Relaxed structures from a DFT study of the aqueous oxidation of the Ge-Si bond of Ge(OH)2F-SiH3 (a cluster model of SiGe) by peracetic acid; 3 further explicit waters, multistep oxidation

They can include metastable forms and fragments. Learned potentials proposed many of the starting structures.

The reactants' complex (2 C, 1 F, 1 Ge, 15 H, 8 O and 1 Si atoms, singlet), relaxed in B3LYP-D4 in a continuum of water:
28
pbc="F F F"
O -0.834 -1.622 -1.913
Ge 0.105 -2.116 -0.483
O -0.544 -1.349 1.004
F -0.511 -3.781 -0.181
Si 2.475 -2.156 -0.795
O 0.929 0.608 -0.915
O 1.757 1.58 -0.275
C 1.617 1.615 1.068
C 2.575 2.593 1.674
O 0.822 0.93 1.68
O -3.062 -0.148 -1.279
O -1.277 1.899 -1.343
O -3.242 -1.052 1.251
H -1.674 -1.145 -1.697
H -0.082 -0.496 1.189
H 2.945 -3.545 -0.586
H 2.756 -1.702 -2.174
H 3.059 -1.245 0.213
H -2.259 -1.17 1.256
H 3.339 2.018 2.222
H 3.064 3.217 0.916
H 2.031 3.218 2.396
H -1.999 1.221 -1.312
H -3.282 -0.438 -0.354
H -1.463 2.508 -0.612
H 0.064 1.125 -1.089
H -3.422 -0.38 1.926
H -3.885 -0.185 -1.788

The products' complex (2 C, 1 F, 1 Ge, 15 H, 8 O and 1 Si atoms, singlet), relaxed in B3LYP-D4 in a continuum of water:
28
pbc="F F F"
O -0.103 3.004 -0.73
Ge 1.166 2.382 0.306
O 0.908 2.335 2.033
F 2.455 3.561 0.113
Si 1.921 0.161 -1.807
O 1.813 0.843 -0.288
O 0.11 -2.487 0.158
C -0.979 -1.829 -0.165
C -1.761 -2.431 -1.292
O -1.312 -0.78 0.397
O 1.728 -1.194 1.74
O -0.461 0.185 2.799
O -2.26 1.45 -0.885
H -0.911 2.411 -0.781
H 0.689 -1.987 0.836
H 2.547 1.121 -2.746
H 0.571 -0.205 -2.293
H 2.76 -1.048 -1.66
H 1.934 -0.449 1.139
H -1.259 -2.154 -2.234
H -1.761 -3.527 -1.222
H -2.784 -2.037 -1.303
H 0.358 1.555 2.334
H 1.142 -0.792 2.412
H -0.862 -0.186 1.976
H -1.176 0.268 3.447
H -2.014 0.59 -0.473
H -2.458 1.238 -1.811

An intermediate (2 C, 1 F, 1 Ge, 15 H, 8 O and 1 Si atoms, singlet), relaxed in B3LYP-D4 in a continuum of water:
28
pbc="F F F"
O -1.239 -1.451 -1.574
Ge -0.159 -1.522 -0.085
O -0.866 -0.591 1.311
F -1.088 -3.049 0.49
Si 2.023 -2.522 -0.042
O 0.551 0.245 -0.881
O 1.865 0.544 -0.396
C 1.889 1.322 0.705
C 3.293 1.706 1.056
O 0.884 1.659 1.305
O -2.883 0.528 -1.477
O -1.062 2.319 -1.435
O -3.441 0.175 0.993
H -1.768 -2.265 -1.614
H -0.433 0.286 1.356
H 1.859 -3.99 0.065
H 2.743 -2.179 -1.291
H 2.761 -2.014 1.139
H -3.218 0.423 -0.508
H 3.452 2.745 0.722
H 3.411 1.672 2.147
H 4.028 1.057 0.563
H -2.258 -0.278 -1.597
H -4.061 -0.551 1.165
H -0.367 1.655 -1.177
H -1.136 2.921 -0.678
H -2.538 -0.181 1.211
H -2.241 1.335 -1.472
